Relaxed structures from a DFT study of these cases:
- the C-S pair (interstitial C and S on Cu's site) in Cu (Fm-3m); 108-site supercell
- interstitial C in Cu (Fm-3m); 108-site supercell
- S on Cu's site in Cu (Fm-3m); 108-site supercell

They can include metastable forms, forms that only their symmetry keeps from distorting, and reference structures, such as a clean host or a free molecule. Many lattices were held, and may come from another functional. Learned potentials proposed many of the starting structures, and made any amorphous part.

A supercell with interstitial C and S in place of Cu (1 C, 107 Cu and 1 S atoms), relaxed in r2SCAN:
109
Lattice="0 0 10.7158 10.7158 0 0 0 10.7158 0" pbc="T T T"
Cu 1.832 1.74 0.001
Cu 8.884 1.74 0.001
Cu 5.358 1.77 0.006
Cu 3.615 3.572 0.007
Cu 7.101 3.572 0.007
Cu 1.832 5.404 0.001
Cu 5.358 5.374 0.006
Cu 8.884 5.404 0.001
Cu 0 7.186 0.007
Cu 3.588 7.16 0.005
Cu 7.128 7.16 0.005
Cu 1.802 8.93 0.006
Cu 5.358 8.93 0.004
Cu 8.914 8.93 0.006
Cu 0 10.673 0.007
Cu 3.588 10.699 0.005
Cu 7.128 10.699 0.005
C 0 3.572 1.094
Cu 0 1.74 1.841
Cu 3.581 1.778 1.798
Cu 7.135 1.778 1.798
Cu 1.832 3.572 1.841
Cu 5.358 3.572 1.804
Cu 8.884 3.572 1.841
Cu 0 5.404 1.841
Cu 3.581 5.366 1.798
Cu 7.135 5.366 1.798
Cu 1.794 7.152 1.798
Cu 5.358 7.151 1.792
Cu 8.922 7.152 1.798
Cu 0 8.93 1.804
Cu 3.579 8.93 1.792
Cu 7.137 8.93 1.792
Cu 1.794 10.707 1.798
Cu 5.358 10.709 1.792
Cu 8.922 10.707 1.798
Cu 1.809 1.763 3.608
Cu 5.358 1.772 3.574
Cu 8.907 1.763 3.608
Cu 3.592 3.572 3.587
Cu 7.123 3.572 3.587
Cu 1.809 5.381 3.608
Cu 5.358 5.372 3.574
Cu 8.907 5.381 3.608
Cu 0 7.164 3.587
Cu 3.584 7.156 3.572
Cu 7.132 7.156 3.572
Cu 1.8 8.93 3.574
Cu 5.358 8.93 3.574
Cu 8.916 8.93 3.574
Cu 0 10.695 3.587
Cu 3.584 10.704 3.572
Cu 7.132 10.704 3.572
Cu 0 3.572 3.676
Cu 0 1.752 5.358
Cu 3.595 1.767 5.355
Cu 7.121 1.767 5.355
Cu 1.82 3.572 5.358
Cu 5.358 3.572 5.353
Cu 8.896 3.572 5.358
Cu 0 5.392 5.358
Cu 3.595 5.377 5.355
Cu 7.121 5.377 5.355
Cu 1.805 7.167 5.355
Cu 5.358 7.159 5.356
Cu 8.911 7.167 5.355
Cu 0 8.93 5.353
Cu 3.587 8.93 5.356
Cu 7.129 8.93 5.356
Cu 1.805 10.693 5.355
Cu 5.358 10.701 5.356
Cu 8.911 10.693 5.355
Cu 1.807 1.765 7.115
Cu 5.358 1.771 7.135
Cu 8.909 1.765 7.115
Cu 0 3.572 7.059
Cu 3.601 3.572 7.117
Cu 7.115 3.572 7.117
Cu 1.807 5.379 7.115
Cu 5.358 5.373 7.135
Cu 8.909 5.379 7.115
Cu 0 7.173 7.117
Cu 3.585 7.156 7.139
Cu 7.131 7.156 7.139
Cu 1.801 8.93 7.135
Cu 5.358 8.93 7.139
Cu 8.915 8.93 7.135
Cu 0 10.687 7.117
Cu 3.585 10.703 7.139
Cu 7.131 10.703 7.139
Cu 0 1.674 8.864
Cu 3.595 1.765 8.923
Cu 7.12 1.765 8.923
Cu 1.898 3.572 8.864
Cu 5.358 3.572 8.913
Cu 8.818 3.572 8.864
Cu 3.595 5.379 8.923
Cu 7.12 5.379 8.923
Cu 0 5.47 8.864
Cu 1.807 7.167 8.923
Cu 5.358 7.156 8.927
Cu 8.909 7.167 8.923
Cu 0 8.93 8.913
Cu 3.584 8.93 8.927
Cu 7.132 8.93 8.927
Cu 1.807 10.692 8.923
Cu 5.358 10.704 8.927
Cu 8.909 10.692 8.923
S 0 3.572 10.06

A supercell with interstitial C and S in place of Cu (1 C, 107 Cu and 1 S atoms), relaxed in r2SCAN:
109
Lattice="0 0 10.7158 10.7158 0 0 0 10.7158 0" pbc="T T T"
Cu 10.71 1.665 1.792
Cu 3.607 1.76 1.791
Cu 7.117 1.762 1.791
Cu 1.908 3.517 1.84
C 0.006 3.578 1.78
Cu 5.364 3.57 1.788
Cu 8.809 3.566 1.792
Cu 3.607 5.367 1.812
Cu 7.123 5.375 1.8
Cu 10.661 5.479 1.84
Cu 1.795 7.178 1.812
Cu 5.365 7.156 1.791
Cu 8.903 7.179 1.791
Cu 3.584 8.937 1.791
Cu 7.133 8.935 1.79
Cu 10.714 8.936 1.788
Cu 1.803 10.695 1.8
Cu 5.363 10.705 1.79
Cu 8.906 10.689 1.791
Cu 1.81 1.742 3.616
Cu 5.365 1.771 3.587
Cu 8.909 1.765 3.593
Cu 3.607 3.567 3.598
Cu 7.117 3.567 3.596
Cu 1.804 5.376 3.611
Cu 5.364 5.373 3.59
Cu 8.886 5.382 3.616
Cu 3.585 7.157 3.578
Cu 7.137 7.16 3.58
Cu 10.711 7.179 3.598
Cu 1.801 8.936 3.59
Cu 5.363 8.935 3.582
Cu 8.915 8.937 3.587
Cu 3.588 10.709 3.58
Cu 7.139 10.711 3.58
Cu 10.711 10.689 3.596
Cu 10.71 3.566 3.693
Cu 3.588 1.778 5.365
Cu 7.139 1.777 5.363
Cu 10.711 1.762 5.385
Cu 1.803 3.558 5.379
Cu 5.363 3.568 5.369
Cu 8.906 3.567 5.385
Cu 3.589 5.366 5.366
Cu 7.131 5.366 5.371
Cu 10.702 5.375 5.379
Cu 1.794 7.161 5.366
Cu 5.365 7.157 5.36
Cu 8.922 7.16 5.365
Cu 3.585 8.937 5.36
Cu 7.14 8.936 5.362
Cu 10.711 8.935 5.369
Cu 1.794 10.703 5.371
Cu 5.364 10.712 5.362
Cu 8.921 10.711 5.363
Cu 1.801 1.768 7.138
Cu 5.363 1.776 7.139
Cu 8.915 1.771 7.136
Cu 3.584 3.567 7.137
Cu 7.133 3.568 7.139
Cu 10.714 3.57 7.137
Cu 1.794 5.366 7.106
Cu 5.367 5.367 7.135
Cu 8.912 5.373 7.138
Cu 3.59 7.162 7.128
Cu 7.142 7.157 7.137
Cu 10.711 7.156 7.137
Cu 1.796 8.938 7.135
Cu 5.366 8.938 7.136
Cu 8.92 8.935 7.139
Cu 3.585 10.714 7.137
Cu 7.14 10.712 7.137
Cu 10.711 10.705 7.139
Cu 3.585 1.78 8.917
Cu 7.137 1.778 8.913
Cu 10.711 1.76 8.894
Cu 1.795 3.546 8.895
Cu 5.365 3.567 8.918
Cu 8.903 3.567 8.894
Cu 3.629 5.361 8.873
Cu 7.136 5.366 8.913
Cu 10.69 5.367 8.895
Cu 1.789 7.201 8.873
Cu 5.374 7.162 8.911
Cu 8.924 7.157 8.917
Cu 3.59 8.946 8.911
Cu 7.142 8.937 8.916
Cu 10.711 8.937 8.918
Cu 1.794 10.708 8.913
Cu 5.365 10.714 8.916
Cu 8.922 10.709 8.913
S 1.987 5.559 10.515
Cu 10.661 3.517 10.594
Cu 1.804 1.747 10.698
Cu 8.886 1.742 10.692
Cu 5.364 1.768 10.701
Cu 3.607 3.546 10.707
Cu 7.123 3.558 10.698
Cu 5.396 5.366 10.707
Cu 8.891 5.376 10.698
Cu 3.629 7.201 10.712
Cu 7.136 7.161 10.707
Cu 10.69 7.178 10.707
Cu 5.367 8.938 10.706
Cu 8.912 8.936 10.701
Cu 1.794 8.968 10.707
Cu 3.589 10.708 10.707
Cu 7.131 10.703 10.708
Cu 10.702 10.695 10.698

A supercell with interstitial C and S in place of Cu (1 C, 107 Cu and 1 S atoms), relaxed in r2SCAN:
109
Lattice="0 0 10.7158 10.7158 0 0 0 10.7158 0" pbc="T T T"
Cu 10.712 1.663 1.794
Cu 3.6 1.765 1.792
Cu 7.114 1.766 1.791
Cu 1.905 3.57 1.794
Cu 5.358 3.564 1.792
Cu 8.809 3.573 1.79
C 10.715 3.57 1.779
Cu 3.606 5.372 1.795
Cu 7.11 5.375 1.793
Cu 10.713 5.48 1.796
Cu 1.842 7.171 1.826
Cu 5.356 7.158 1.798
Cu 8.868 7.173 1.824
Cu 3.588 8.937 1.79
Cu 7.122 8.938 1.789
Cu 10.711 8.96 1.818
Cu 1.806 10.694 1.792
Cu 5.356 10.71 1.788
Cu 8.904 10.693 1.79
Cu 1.815 1.759 3.597
Cu 5.358 1.773 3.59
Cu 8.901 1.762 3.596
Cu 3.6 3.564 3.596
Cu 7.118 3.567 3.595
Cu 1.811 5.372 3.599
Cu 5.359 5.361 3.591
Cu 8.907 5.374 3.598
Cu 3.592 7.149 3.592
Cu 7.12 7.151 3.593
Cu 10.715 7.168 3.617
Cu 1.804 8.933 3.59
Cu 5.357 8.937 3.582
Cu 8.911 8.935 3.59
Cu -0.001 10.695 3.602
Cu 3.584 10.712 3.582
Cu 7.131 10.713 3.581
Cu 0.002 3.548 3.692
Cu 0.001 1.759 5.389
Cu 3.588 1.78 5.367
Cu 7.132 1.782 5.367
Cu 1.81 3.562 5.382
Cu 5.36 3.568 5.369
Cu 8.91 3.565 5.381
Cu 0.002 5.362 5.382
Cu 3.585 5.355 5.367
Cu 7.136 5.358 5.367
Cu 1.805 7.149 5.366
Cu 5.358 7.152 5.366
Cu 8.913 7.151 5.365
Cu 0.001 8.938 5.37
Cu 3.582 8.935 5.364
Cu 7.135 8.936 5.364
Cu 1.8 10.711 5.367
Cu 5.359 10.714 5.363
Cu 8.918 10.712 5.366
Cu 7.134 -0.001 7.138
Cu 1.807 1.774 7.14
Cu 5.36 1.781 7.137
Cu 8.912 1.776 7.139
Cu 0.002 3.562 7.136
Cu 3.588 3.57 7.141
Cu 7.133 3.573 7.14
Cu 1.805 5.364 7.137
Cu 5.36 5.364 7.139
Cu 8.917 5.368 7.138
Cu 0.002 7.153 7.116
Cu 3.586 7.153 7.135
Cu 7.131 7.154 7.134
Cu 1.797 8.932 7.139
Cu 5.359 8.939 7.137
Cu 8.921 8.932 7.137
Cu 0.002 10.708 7.138
Cu 3.584 10.714 7.139
Cu 5.358 0.002 8.914
Cu 0 1.766 8.89
Cu 3.585 1.783 8.915
Cu 7.132 1.785 8.913
Cu 1.813 3.57 8.902
Cu 5.36 3.57 8.913
Cu 8.905 3.573 8.901
Cu 0.001 5.346 8.877
Cu 3.59 5.363 8.916
Cu 7.129 5.367 8.915
Cu 1.819 7.149 8.896
Cu 5.356 7.157 8.91
Cu 8.899 7.151 8.899
Cu 3.581 8.936 8.917
Cu 7.135 8.936 8.916
Cu 10.714 8.95 8.889
Cu 1.797 10.712 8.916
Cu 8.918 10.712 8.915
Cu 10.714 3.539 10.593
Cu 3.583 -0.001 10.706
Cu 7.127 0 10.704
Cu 10.712 0.01 10.692
Cu 1.819 1.763 10.693
Cu 5.356 1.773 10.702
Cu 8.892 1.764 10.691
Cu 3.607 3.563 10.697
Cu 7.107 3.564 10.696
Cu 1.844 5.345 10.697
Cu 5.357 5.364 10.705
Cu 8.871 5.352 10.696
S 0.045 7.172 10.696
Cu 3.607 7.155 10.711
Cu 7.109 7.157 10.709
Cu 5.355 8.944 10.704
Cu 1.818 8.957 10.706
Cu 8.893 8.954 10.705
